Relaxed structures from a DFT study of the asymmetric 33.6° grain boundary (-2 -13 5)/(-3 -3 2) (Σ33) in CsCl-type OsAl

They can include metastable forms and reference structures, such as a clean host or a free molecule. Learned potentials proposed many of the starting structures, and made any amorphous part.

A form of the boundary (140 Al and 140 Os atoms), relaxed in r2SCAN:
280
Lattice="9.9418 0 -0.0012 0 12.7176 0.005 -0.8204 -3.204 30.5959" pbc="T T T"
Os 2.699 8.827 0.094
Al 7.698 8.844 0.067
Al 3.147 1.082 0.319
Os 8.121 1.059 0.308
Os 3.613 5.998 0.528
Al 8.613 6.013 0.489
Al 4.078 10.918 0.769
Os 9.043 10.947 0.787
Al 9.51 3.164 0.927
Os 4.52 3.187 0.957
Os -0.018 8.131 1.205
Al 4.941 8.135 1.171
Os 5.418 0.35 1.349
Al 0.457 0.379 1.355
Os 0.883 5.294 1.645
Al 5.866 5.293 1.601
Al 1.369 10.221 1.829
Os 6.35 10.23 1.824
Os 1.803 2.486 2.028
Al 6.777 2.481 2.011
Al 2.259 7.422 2.22
Os 7.235 7.449 2.167
Os 2.713 12.347 2.431
Al 7.664 12.369 2.448
Os 8.171 4.579 2.619
Al 3.169 4.586 2.678
Os 3.604 9.531 2.925
Al 8.589 9.502 2.954
Al 4.065 1.771 3.066
Os 9.039 1.769 3.073
Os 4.498 6.717 3.294
Al 9.431 6.75 3.343
Os -0.016 11.662 3.473
Al 4.993 11.662 3.483
Al 0.419 3.868 3.789
Os 5.445 3.871 3.76
Al 5.879 8.778 3.91
Os 0.925 8.796 3.98
Al 1.344 1.041 4.105
Os 6.333 1.084 4.134
Al 6.819 6.011 4.142
Os 1.741 6.026 4.362
Al 2.202 10.979 4.623
Os 7.226 10.9 4.67
Os 2.684 3.137 4.789
Al 7.732 3.154 4.777
Al 8.546 0.344 5.145
Al 3.156 8.039 5.095
Os 3.593 0.343 5.193
Al 3.92 5.293 5.337
Os 8.037 8.094 5.262
Os 8.928 5.33 5.489
Al 9.6 10.274 5.509
Os 4.524 10.185 5.595
Al 4.942 2.443 5.815
Os 0.04 2.371 5.945
Al 5.858 -0.212 6.149
Os 5.649 7.193 6.104
Al 0.517 7.374 6.17
Os 0.831 -0.197 6.356
Al 1.322 4.617 6.368
Os 6.211 4.786 6.352
Os 1.79 9.642 6.858
Al 2.373 1.752 6.977
Os 6.495 10.159 7.154
Os 2.733 6.515 7.319
Al 3.549 11.727 7.341
Al 8.715 3.825 7.447
Al 4.059 8.626 7.513
Os 8.738 8.9 7.538
Os 8.718 11.556 7.533
Os 3.741 3.846 7.58
Al 7.778 6.355 7.65
Al 7.6 1.437 7.886
Os 6.185 -0.571 8.615
Os 6.363 3.704 8.554
Os 6.369 8.137 8.627
Al 1.425 -0.67 8.722
Al 1.422 3.608 8.703
Al 1.338 8.026 8.728
Os 0.038 5.786 8.785
Al 4.961 5.967 8.783
Os 0.021 1.488 8.853
Al 4.945 1.657 9.096
Os 0.019 10.07 9.365
Al 4.992 10.085 9.495
Os 3.743 -0.472 9.882
Os 3.686 7.914 9.891
Al 8.648 7.855 9.949
Al 8.601 -0.475 9.973
Al 8.646 3.671 9.982
Os 3.735 3.782 10.065
Os 7.225 5.799 10.308
Al 2.179 5.886 10.334
Os 7.245 1.582 10.436
Al 2.224 1.539 10.461
Al 2.365 10.074 10.509
Os 7.341 10.062 10.473
Os 1.002 3.701 11.105
Os 0.952 -0.562 11.15
Al 5.976 -0.544 11.24
Al 6.038 3.673 11.221
Al 5.949 7.945 11.188
Os 0.956 7.976 11.172
Os 4.494 5.735 11.583
Al 9.502 5.81 11.636
Os 4.509 1.632 11.702
Al 9.533 1.582 11.671
Os 4.552 10.059 11.888
Al 9.506 10.066 11.882
Os 8.191 7.907 12.445
Al 3.194 -0.514 12.452
Os 8.191 -0.498 12.482
Os 8.231 3.701 12.455
Al 3.218 7.907 12.45
Al 3.172 3.685 12.603
Al 6.781 5.813 12.92
Os 1.808 1.58 13.046
Al 6.781 1.597 13.02
Os 1.8 5.823 12.998
Al 6.855 10.06 13.032
Os 1.863 10.044 13.061
Al 0.519 -0.557 13.7
Os 5.458 -0.531 13.712
Al 0.523 3.704 13.744
Os 5.485 3.716 13.737
Al 0.5 7.943 13.745
Os 5.473 7.928 13.711
Al 4.074 5.82 14.247
Al 4.092 1.598 14.296
Os 9.073 1.577 14.289
Os 9.052 5.816 14.269
Al 4.092 10.061 14.377
Os 9.074 10.062 14.377
Os 2.751 -0.515 14.993
Al 7.702 -0.532 15.007
Al 7.755 3.689 15.029
Os 2.767 7.922 14.998
Al 7.738 7.936 14.998
Os 2.759 3.716 15.085
Os 6.359 5.81 15.512
Al 1.379 1.59 15.599
Os 6.351 1.604 15.599
Al 1.363 5.837 15.568
Os 6.366 10.041 15.604
Al 1.416 10.057 15.59
Os 0.044 -0.536 16.22
Al 5.026 -0.535 16.22
Os 0.066 3.709 16.328
Al 5.044 3.705 16.35
Os 0.045 7.949 16.308
Al 5.026 7.928 16.301
Os 3.644 1.598 16.886
Al 8.617 1.583 16.852
Os 3.632 5.81 16.86
Al 8.594 5.822 16.853
Os 3.659 10.056 16.885
Al 8.599 10.082 16.897
Os 7.255 -0.518 17.536
Al 2.262 -0.534 17.565
Os 7.318 3.703 17.599
Al 2.336 7.928 17.577
Os 7.31 7.946 17.551
Al 2.336 3.713 17.677
Al 5.946 5.84 17.994
Al 5.9 1.619 18.147
Os 0.887 5.824 18.142
Os 0.927 10.024 18.115
Al 5.923 10.04 18.145
Os 0.927 1.618 18.152
Al -0.389 -0.541 18.715
Os 4.566 -0.533 18.709
Al -0.416 7.943 18.926
Os 4.609 7.893 18.895
Al -0.384 3.715 18.961
Os 4.623 3.79 19.014
Os 8.162 1.55 19.425
Al 3.169 1.58 19.409
Al 3.079 5.853 19.376
Al 3.141 10.07 19.357
Os 8.165 10.087 19.447
Os 8.116 5.824 19.492
Os 1.777 -0.536 20.124
Al 6.753 -0.548 20.088
Al 6.893 7.987 20.136
Os 1.872 7.944 20.161
Al 6.938 3.64 20.263
Os 1.893 3.726 20.289
Os 5.383 5.744 20.532
Al 0.47 1.67 20.648
Al 0.472 5.855 20.615
Al 0.517 10 20.624
Os 5.431 1.611 20.706
Os 5.375 9.998 20.715
Al 4.125 -0.559 21.102
Os 9.098 -0.544 21.232
Al 4.173 7.868 21.501
Os 9.097 8.038 21.744
Al 4.157 3.559 21.814
Os 9.08 3.74 21.812
Al 7.779 1.499 21.869
Al 7.695 5.917 21.894
Al 7.693 10.195 21.875
Os 2.748 1.388 21.97
Os 2.754 5.822 22.043
Os 2.933 10.097 21.982
Al 1.517 8.089 22.711
Al 1.339 3.171 22.947
Os 5.376 5.68 23.017
Os 0.4 -2.03 23.064
Os 0.379 0.626 23.059
Al 5.059 0.899 23.084
Al 0.403 5.7 23.15
Al 5.569 -2.201 23.256
Os 6.384 3.011 23.278
Os 2.623 -0.633 23.443
Al 6.745 7.773 23.62
Os 7.328 -0.117 23.739
Os 2.906 4.74 24.245
Al 7.796 4.909 24.229
Os 8.287 9.722 24.241
Al 8.601 2.151 24.427
Al 3.259 9.737 24.448
Os 3.469 2.332 24.493
Os 9.078 7.155 24.652
Al 4.176 7.083 24.782
Os 4.594 -0.659 25.002
Al -0.483 -0.748 25.088
Os 0.189 4.196 25.108
Os 1.081 1.432 25.335
Al 5.197 4.233 25.26
Os 5.525 9.183 25.404
Al 5.961 1.486 25.502
Al 0.571 9.181 25.452
Al 1.386 6.372 25.82
Os 6.434 6.388 25.808
Os 1.891 -1.375 25.927
Al 6.916 -1.453 25.974
Os 7.377 3.499 26.235
Al 2.298 3.515 26.455
Os 2.785 8.442 26.463
Al 7.773 8.485 26.492
Os 8.192 0.729 26.617
Al 3.239 0.748 26.687
Os 3.673 5.654 26.837
Al 8.699 5.657 26.808
Al 4.124 -2.136 27.114
Os 9.133 -2.136 27.124
Al -0.314 2.776 27.254
Os 4.62 2.808 27.303
Os 0.078 7.757 27.524
Al 5.053 7.754 27.531
Al 0.529 0.024 27.644
Os 5.513 -0.006 27.672
Al 5.949 4.94 27.919
Os 0.947 4.946 27.978
Al 1.453 -2.843 28.149
Os 6.404 -2.821 28.167
Os 1.883 2.076 28.43
Al 6.858 2.104 28.377
Al 2.34 7.045 28.586
Os 7.315 7.04 28.569
Os 2.768 -0.704 28.773
Al 7.748 -0.695 28.768
Al 3.251 4.233 28.996
Os 8.235 4.232 28.952
Al 8.66 9.147 29.242
Os 3.7 9.175 29.248
Al 4.176 1.391 29.426
Os 9.136 1.394 29.392
Os 4.598 6.339 29.64
Al -0.393 6.362 29.67
Os 0.075 -1.421 29.81
Al 5.039 -1.392 29.828
Al 0.504 3.513 30.108
Os 5.505 3.527 30.069
Al 5.971 8.444 30.278
Os 0.996 8.466 30.289
Al 1.42 0.682 30.53
Os 6.419 0.698 30.503

A form of the boundary (145 Al and 145 Os atoms), relaxed in r2SCAN:
290
Lattice="9.9418 0 -0.0091 0 12.7176 0.0008 -1.6064 -3.9283 31.6276" pbc="T T T"
Al 2.736 2.464 0.105
Os 7.695 2.462 0.123
Os 3.176 7.412 0.346
Al 8.133 7.384 0.361
Al 3.621 12.355 0.52
Os 8.579 12.361 0.53
Os 4.06 4.597 0.75
Al 9.011 4.617 0.735
Os 9.477 9.538 0.925
Al 4.524 9.573 0.917
Os 4.97 1.749 1.222
Al 0 1.751 1.197
Os 0.465 6.693 1.393
Al 5.444 6.691 1.388
Al 0.903 11.673 1.579
Os 5.874 11.68 1.604
Os 1.347 3.912 1.764
Al 6.325 3.887 1.778
Al 1.796 8.838 1.997
Os 6.765 8.821 2.011
Os 2.281 1.054 2.229
Al 7.252 1.049 2.273
Al 2.736 5.961 2.483
Os 7.668 5.983 2.494
Os 3.165 10.956 2.644
Al 8.123 10.959 2.658
Al 3.573 3.204 2.885
Os 8.566 3.211 2.866
Os 4.066 8.138 3.027
Al 9.038 8.137 3.06
Os 9.528 0.347 3.342
Al 4.496 0.325 3.363
Al 0.017 5.262 3.544
Os 5.011 5.26 3.528
Al 5.411 10.24 3.699
Os 0.458 10.263 3.695
Al 0.918 2.514 3.82
Os 5.823 2.494 3.94
Os 1.372 7.387 4.135
Al 6.255 7.464 4.201
Al 1.861 -0.392 4.367
Os 6.759 -0.389 4.403
Al 7.215 4.516 4.691
Os 2.254 4.565 4.727
Al 2.666 9.526 4.692
Os 7.651 9.538 4.802
Al 8.034 1.793 4.907
Os 3.087 1.785 5.037
Al 3.693 6.706 5.05
Os 8.52 6.695 5.165
Al 9.058 11.578 5.366
Os 4.079 11.556 5.537
Os 9.579 3.746 5.712
Al 4.593 3.85 5.731
Al 0.017 8.867 5.689
Os 4.816 8.958 5.919
Al 5.382 1.102 5.95
Os 0.34 1.168 5.976
Al 0.712 6.239 6.307
Os 5.821 6.152 6.43
Al 6.383 10.877 6.587
Os 6.849 2.963 6.945
Al 2.77 0.33 7
Al 7.685 8.224 6.977
Os 7.886 0.29 7.051
Al 1.848 2.842 7.085
Al 8.089 5.165 7.11
Os 2.872 5.266 7.141
Os 2.796 7.879 7.123
Al 1.842 10.607 7.353
Os 0.54 8.58 8.107
Os 0.441 0.045 8.235
Os 9.144 2.308 8.19
Al 5.592 0.089 8.263
Os 4.102 2.235 8.308
Al 5.41 4.495 8.273
Os 0.534 4.59 8.254
Al 5.474 8.45 8.266
Os 4.173 10.682 8.422
Al 9.01 10.677 8.577
Os 4.067 6.499 8.968
Al 9.133 6.599 9.036
Al 2.824 0.14 9.53
Al 2.838 4.252 9.526
Os 7.807 4.352 9.45
Os 7.775 8.665 9.455
Os 7.898 0.239 9.589
Al 2.819 8.704 9.552
Al 6.303 2.315 9.849
Os 1.351 2.249 9.856
Os 1.53 6.473 10.042
Al 6.332 10.716 10.027
Os 1.409 10.755 9.952
Al 6.463 6.509 10.078
Os 5.102 0.15 10.64
Os 5.095 4.425 10.721
Al 0.123 8.626 10.726
Os 5.082 8.602 10.723
Al 0.198 0.136 10.82
Al 0.102 4.415 10.786
Os 8.622 2.233 11.116
Al 3.692 2.262 11.222
Al 3.697 10.743 11.237
Os 8.629 10.809 11.229
Os 8.663 6.519 11.446
Al 3.696 6.513 11.491
Os 2.395 0.153 11.983
Os 2.36 4.353 12.003
Al 7.337 4.38 12.004
Os 2.341 8.664 12.021
Al 7.317 8.668 12.025
Al 7.285 0.146 12.091
Al 0.949 2.263 12.51
Os 5.94 2.282 12.535
Al 1.023 6.509 12.611
Al 0.962 10.762 12.573
Os 5.92 10.752 12.615
Os 5.987 6.512 12.658
Os -0.362 0.157 13.28
Al 4.629 0.167 13.251
Os -0.361 4.385 13.273
Al 4.613 4.397 13.275
Os -0.36 8.631 13.26
Al 4.606 8.618 13.273
Os 3.231 2.274 13.831
Al 8.199 2.273 13.815
Os 3.252 10.76 13.856
Al 8.213 10.751 13.853
Os 3.245 6.509 13.974
Al 8.23 6.522 13.97
Al 1.905 0.152 14.529
Al 1.891 4.383 14.546
Os 6.871 4.39 14.537
Al 1.889 8.65 14.537
Os 6.865 0.153 14.564
Os 6.857 8.647 14.552
Os 0.519 2.268 15.114
Al 5.494 2.281 15.098
Os 0.56 6.515 15.208
Al 5.529 6.516 15.218
Os 0.532 10.762 15.171
Al 5.496 10.752 15.192
Os 4.161 0.165 15.801
Al 9.125 0.155 15.828
Os 4.153 4.396 15.813
Al 9.124 4.396 15.804
Os 4.145 8.627 15.825
Al 9.123 8.637 15.79
Al 2.811 -1.961 16.435
Al 2.777 2.275 16.409
Os 7.746 2.276 16.419
Os 7.775 -1.971 16.455
Al 2.812 6.51 16.529
Os 7.788 6.523 16.512
Os 1.45 0.144 17.074
Al 6.418 0.141 17.089
Os 1.436 4.401 17.089
Al 6.416 4.408 17.08
Os 1.441 8.639 17.062
Al 6.401 8.639 17.097
Al 0.076 2.27 17.656
Os 5.061 2.282 17.653
Al 0.093 -1.959 17.774
Os 5.055 -1.968 17.77
Al 0.108 6.518 17.811
Os 5.076 6.517 17.796
Os 8.669 8.634 18.346
Al 3.701 0.173 18.353
Os 8.666 0.16 18.366
Al 3.694 4.394 18.352
Os 8.667 4.406 18.353
Al 3.678 8.624 18.376
Os 2.386 -1.961 19.012
Os 2.319 2.279 18.968
Al 7.284 2.283 19.015
Al 7.345 -1.971 19.053
Os 2.367 6.509 19.091
Al 7.358 6.528 19.117
Al 1.022 8.645 19.535
Al 0.99 0.123 19.601
Os 5.965 0.127 19.606
Al 0.97 4.412 19.622
Os 5.947 4.438 19.623
Os 5.912 8.638 19.643
Al 4.611 2.278 20.135
Os -0.356 2.272 20.18
Os -0.323 -2.018 20.397
Al 4.61 -1.952 20.389
Al 4.615 6.529 20.404
Os -0.315 6.559 20.51
Al 8.204 4.376 20.84
Al 8.109 8.656 20.806
Os 3.224 0.189 20.903
Al 8.184 0.165 20.9
Os 3.211 4.366 20.906
Os 3.204 8.641 20.987
Al 1.843 2.282 21.548
Al 1.974 -1.925 21.599
Os 6.777 2.318 21.585
Os 6.897 -1.964 21.674
Al 2.004 6.476 21.777
Os 6.956 6.542 21.77
Os 0.409 8.553 22.037
Al 5.487 0.088 22.075
Al 5.469 4.54 22.101
Al 5.483 8.651 22.097
Os 0.532 0.126 22.171
Os 0.5 4.439 22.176
Al -0.827 2.193 22.59
Os 4.239 2.292 22.658
Al -0.704 -1.886 23.049
Os 4.133 -1.891 23.204
Os 4.205 6.556 23.318
Al 2.833 0.342 23.361
Os 7.773 4.201 23.372
Al 2.896 4.297 23.353
Os -0.837 6.484 23.437
Al 2.714 8.703 23.364
Os 7.866 8.747 23.391
Os 7.767 0.212 23.52
Al 6.465 -1.816 24.273
Os 5.51 0.912 24.503
Os 5.434 3.525 24.486
Al 0.218 3.626 24.516
Al 6.459 5.95 24.541
Al 0.622 0.567 24.649
Os 0.421 8.502 24.576
Al 5.536 8.461 24.627
Os 1.458 5.828 24.682
Al 1.923 -2.086 25.039
Os 2.485 2.64 25.196
Al 7.595 2.553 25.319
Os 3.491 -0.167 25.707
Os 7.966 7.624 25.65
Al 2.925 7.689 25.676
Al 8.29 -0.075 25.937
Al 3.714 4.941 25.895
Os -1.273 5.045 25.914
Os 4.227 -2.765 26.089
Al -0.751 -2.787 26.26
Os -0.213 2.096 26.462
Al 4.613 2.086 26.576
Os 5.22 7.006 26.59
Al 0.273 6.998 26.719
Os 0.656 -0.746 26.825
Al 5.641 -0.735 26.934
Os 6.053 4.226 26.899
Al 1.092 4.275 26.936
Os 1.548 9.18 27.224
Al 6.446 9.184 27.259
Al 2.051 1.327 27.425
Os 6.934 1.404 27.492
Os 2.484 6.297 27.687
Al 7.389 6.277 27.806
Os 7.848 -1.472 27.931
Al 2.895 -1.449 27.928
Os 3.295 3.531 28.099
Al 8.29 3.529 28.082
Os -1.222 8.445 28.284
Al 3.81 8.466 28.263
Al -0.731 0.655 28.566
Os 4.24 0.653 28.599
Al 4.734 5.588 28.742
Os -0.26 5.58 28.761
Al 0.183 -2.168 28.968
Os 5.142 -2.164 28.983
Os 0.639 2.809 29.132
Al 5.571 2.83 29.143
Al 1.055 7.743 29.353
Os 6.026 7.737 29.397
Os 1.542 -0.03 29.615
Al 6.51 -0.047 29.629
Al 1.981 4.904 29.848
Os 6.959 4.88 29.862
Os 2.433 -2.889 30.023
Al 7.404 -2.882 30.047
Al 2.863 2.101 30.238
Os 7.842 2.098 30.233
Os 3.336 7.042 30.404
Al 8.307 7.04 30.429
Al 3.783 -0.782 30.71
Os -1.171 -0.746 30.701
Al -0.704 4.175 30.891
Os 4.247 4.195 30.877
Os -0.273 -3.569 31.096
Al 4.685 -3.563 31.107
Al 0.174 1.407 31.265
Os 5.131 1.379 31.281
Os 0.611 6.33 31.503
Al 5.57 6.328 31.522

A form of the boundary (145 Al and 145 Os atoms), relaxed in r2SCAN:
290
Lattice="9.9418 0 0.0023 0 12.7176 -0.0093 -1.9551 -3.9402 31.5522" pbc="T T T"
Al 2.743 2.466 0.078
Os 7.683 2.47 0.12
Os 3.188 7.408 0.354
Al 8.139 7.369 0.386
Al 3.63 12.338 0.512
Os 8.576 12.355 0.544
Os 4.04 4.616 0.748
Al 9.003 4.626 0.709
Os 9.486 9.541 0.943
Al 4.538 9.562 0.919
Al -0.005 1.729 1.18
Os 4.958 1.751 1.224
Os 0.471 6.697 1.412
Al 5.441 6.698 1.406
Al 0.91 11.676 1.579
Os 5.878 11.687 1.606
Os 1.352 3.927 1.706
Al 6.296 3.898 1.773
Al 1.801 8.829 2.01
Os 6.779 8.822 2.029
Os 2.303 1.044 2.202
Al 7.248 1.021 2.286
Al 2.714 5.976 2.513
Os 7.667 5.979 2.5
Os 3.171 10.949 2.657
Al 8.11 10.958 2.688
Os 8.55 3.201 2.82
Al 3.554 3.225 2.883
Os 4.051 8.142 3.055
Al 9.037 8.129 3.066
Al 4.513 0.312 3.376
Os 9.522 0.315 3.38
Al 0.009 5.242 3.492
Os 4.985 5.266 3.553
Al 5.418 10.243 3.65
Al 0.921 2.516 3.668
Os 0.463 10.246 3.704
Os 5.796 2.481 3.929
Os 1.345 7.362 4.238
Al 6.259 7.451 4.178
Al 1.891 -0.412 4.34
Os 6.791 -0.437 4.585
Al 7.205 4.496 4.643
Al 2.674 9.552 4.736
Al 7.999 1.832 4.822
Os 2.174 4.563 4.787
Os 7.613 9.544 4.818
Os 3.005 1.806 5.03
Al 3.716 6.734 5.068
Os 8.544 6.639 5.161
Al 9.134 11.515 5.473
Os 4.266 11.553 5.596
Os -0.264 3.659 5.659
Al 4.561 3.854 5.708
Al -0.025 8.915 5.704
Al 5.239 1.185 5.942
Os 0.347 1.261 5.856
Os 4.912 9.048 5.918
Os 5.831 6.127 6.441
Os 0.573 6.579 6.709
Al 7.755 0.381 6.949
Al 7.599 8.203 6.919
Al 2.775 0.24 6.954
Os 6.817 2.825 6.991
Os 2.798 8.025 7.018
Al 8.071 5.042 7.059
Os 2.815 5.339 7.084
Os 6.601 10.763 7.108
Al 1.841 2.793 7.233
Al 1.624 10.552 7.43
Os 0.386 0.068 7.951
Al 5.318 -0.02 8.198
Os 0.421 4.569 8.188
Os 0.272 8.531 8.183
Os 4.035 2.201 8.319
Al 5.332 4.45 8.256
Al 5.398 8.431 8.254
Os 3.977 10.577 8.388
Al 8.983 2.325 8.546
Al 8.869 10.768 8.532
Os 3.974 6.492 8.929
Al 8.968 6.521 9.049
Os 7.624 0.149 9.366
Os 7.651 4.362 9.421
Os 7.676 8.676 9.397
Al 2.613 0.082 9.481
Al 2.694 4.275 9.491
Al 2.62 8.667 9.505
Os 1.277 2.242 9.852
Al 6.207 2.26 9.883
Al 6.205 10.727 9.921
Os 1.382 6.481 10.036
Os 1.218 10.712 9.959
Al 6.325 6.509 10.082
Al -0.051 0.149 10.622
Os 4.89 0.133 10.602
Al -0.034 4.377 10.734
Os 4.938 4.395 10.69
Os 4.917 8.598 10.689
Al -0.031 8.594 10.786
Al 3.525 2.237 11.178
Os 8.487 2.243 11.191
Al 3.529 10.731 11.191
Os 8.492 10.759 11.226
Al 3.549 6.494 11.447
Os 8.514 6.504 11.435
Os 2.183 0.127 11.939
Al 7.144 0.141 11.927
Os 2.213 4.347 11.977
Al 7.179 4.359 11.979
Os 2.211 8.642 12.013
Al 7.164 8.645 11.977
Al 0.804 2.247 12.467
Os 5.77 2.253 12.506
Os 5.771 10.744 12.547
Al 0.876 6.492 12.591
Os 5.832 6.496 12.627
Al 0.8 10.738 12.554
Os -0.527 0.14 13.184
Al 4.446 0.138 13.189
Os -0.51 4.375 13.244
Al 4.46 4.379 13.24
Al 4.475 8.61 13.25
Os -0.516 8.614 13.275
Os 3.068 2.253 13.795
Al 8.039 2.253 13.78
Os 3.09 10.732 13.826
Al 8.055 10.742 13.807
Os 3.101 6.501 13.939
Al 8.068 6.498 13.949
Al 1.73 0.124 14.479
Os 6.704 0.133 14.475
Al 1.743 4.377 14.508
Os 6.711 4.372 14.51
Al 1.742 8.626 14.535
Os 6.716 8.633 14.528
Os 0.369 2.254 15.063
Al 5.336 2.253 15.063
Os 0.37 10.731 15.144
Al 5.345 10.738 15.133
Os 0.399 6.503 15.178
Al 5.376 6.502 15.183
Al -0.976 0.141 15.73
Os 3.992 0.137 15.749
Al -0.974 4.377 15.775
Os 3.997 4.377 15.775
Al -0.972 8.613 15.817
Os 4.002 8.617 15.801
Al 2.649 -1.984 16.417
Os 7.624 -1.977 16.406
Al 2.618 2.252 16.367
Os 7.595 2.251 16.371
Al 2.658 6.501 16.487
Os 7.625 6.5 16.487
Os 1.278 0.121 17.021
Al 6.252 0.128 17.014
Os 1.283 4.382 17.04
Al 6.251 4.377 17.042
Os 1.29 8.621 17.075
Al 6.264 8.631 17.07
Al -0.074 2.256 17.601
Os 4.893 2.253 17.611
Al -0.061 -1.987 17.743
Os 4.904 -1.978 17.723
Al -0.045 6.501 17.77
Os 4.926 6.501 17.755
Al 3.519 0.144 18.3
Os 8.51 0.141 18.274
Al 3.534 4.376 18.309
Os 8.504 4.379 18.306
Al 3.548 8.616 18.361
Os 8.521 8.614 18.366
Os 2.162 2.258 18.922
Os 2.223 -1.99 19.003
Al 7.194 -1.984 18.996
Al 7.118 2.262 18.959
Os 2.224 6.501 19.044
Al 7.19 6.507 19.083
Os 5.783 0.113 19.537
Al 0.83 0.109 19.573
Al 0.815 4.395 19.571
Os 5.781 4.407 19.573
Al 0.85 8.614 19.622
Os 5.811 8.628 19.611
Os -0.52 2.25 20.115
Al 4.445 2.26 20.103
Os -0.498 -2.005 20.324
Al 4.465 -1.977 20.358
Os -0.493 6.511 20.358
Al 4.469 6.518 20.372
Al 8.025 0.161 20.764
Al 8.028 4.378 20.816
Os 3.077 0.156 20.861
Os 3.056 4.359 20.86
Os 3.104 8.621 20.948
Al 8.045 8.605 20.928
Al 1.669 2.245 21.468
Os 6.612 2.273 21.513
Al 1.789 -1.972 21.629
Os 6.776 -1.958 21.591
Al 1.787 6.494 21.667
Os 6.717 6.512 21.698
Al 5.374 0.087 22.045
Os 0.343 4.392 22.129
Al 5.3 4.479 22.059
Al 5.381 8.672 22.069
Os 0.318 0.079 22.153
Os 0.37 8.605 22.184
Al -0.974 2.233 22.501
Os 4.02 2.262 22.621
Al -0.875 -2.014 23.018
Al -0.989 6.429 23.004
Os 4.017 -1.822 23.162
Os 3.959 6.553 23.231
Al 2.596 0.323 23.296
Al 2.662 4.304 23.293
Os 7.722 0.223 23.367
Os 7.573 4.185 23.361
Al 2.676 8.774 23.352
Os 7.608 8.686 23.599
Al 6.37 -1.797 24.12
Al 6.153 5.961 24.317
Os 1.393 -2.009 24.442
Os 5.196 0.729 24.532
Os 5.179 3.415 24.465
Al -0.077 3.712 24.491
Al 0.395 0.551 24.63
Os 1.177 5.929 24.559
Al 0.24 8.373 24.601
Al 5.219 8.515 24.595
Os 7.421 2.176 24.84
Os 2.163 2.627 25.109
Os 3.082 -0.293 25.632
Al 2.755 7.569 25.608
Os 7.647 7.493 25.694
Al 8.019 -0.16 25.846
Al 3.433 4.9 25.842
Os 8.258 5.095 25.891
Os 3.728 -2.799 25.954
Al -1.14 -2.761 26.077
Os -0.55 2.116 26.389
Al 4.278 2.02 26.482
Os 4.989 6.948 26.519
Os 0.381 -0.789 26.732
Al -0.005 6.922 26.728
Al 5.32 -0.798 26.814
Os 5.82 4.192 26.763
Al 0.789 4.258 26.907
Os 1.203 9.191 26.964
Al 6.103 9.166 27.21
Os 6.649 1.393 27.311
Al 1.735 1.303 27.371
Os 2.198 6.274 27.621
Os 7.531 -1.492 27.846
Al 2.576 -1.489 27.9
Al 7.073 6.239 27.882
Os 3.009 3.489 27.997
Al 7.985 3.512 28.058
Os -1.528 8.439 28.17
Al 3.481 8.442 28.174
Al -1.043 0.625 28.484
Os 3.943 0.612 28.494
Al 4.44 5.53 28.666
Os -0.556 5.553 28.73
Al -0.116 -2.204 28.862
Os 4.823 -2.195 28.892
Os 0.327 2.776 29.05
Al 5.28 2.779 29.037
Al 0.746 7.733 29.264
Os 5.691 7.711 29.347
Os 1.215 -0.068 29.52
Al 6.193 -0.075 29.54
Os 6.642 4.827 29.844
Al 1.698 4.857 29.776
Os 2.116 -2.933 29.943
Al 7.084 -2.922 29.971
Al 2.553 2.057 30.144
Os 7.523 2.057 30.138
Os 3.036 7.003 30.326
Al 7.999 7.026 30.369
Os -1.492 -0.787 30.606
Al 3.456 -0.808 30.631
Al -1.009 4.128 30.841
Os 3.954 4.138 30.801
Os -0.582 -3.6 31.006
Al 4.364 -3.584 31.038
Os 4.806 1.347 31.196
Al -0.145 1.385 31.164
Os 0.311 6.284 31.43
Al 5.251 6.288 31.471
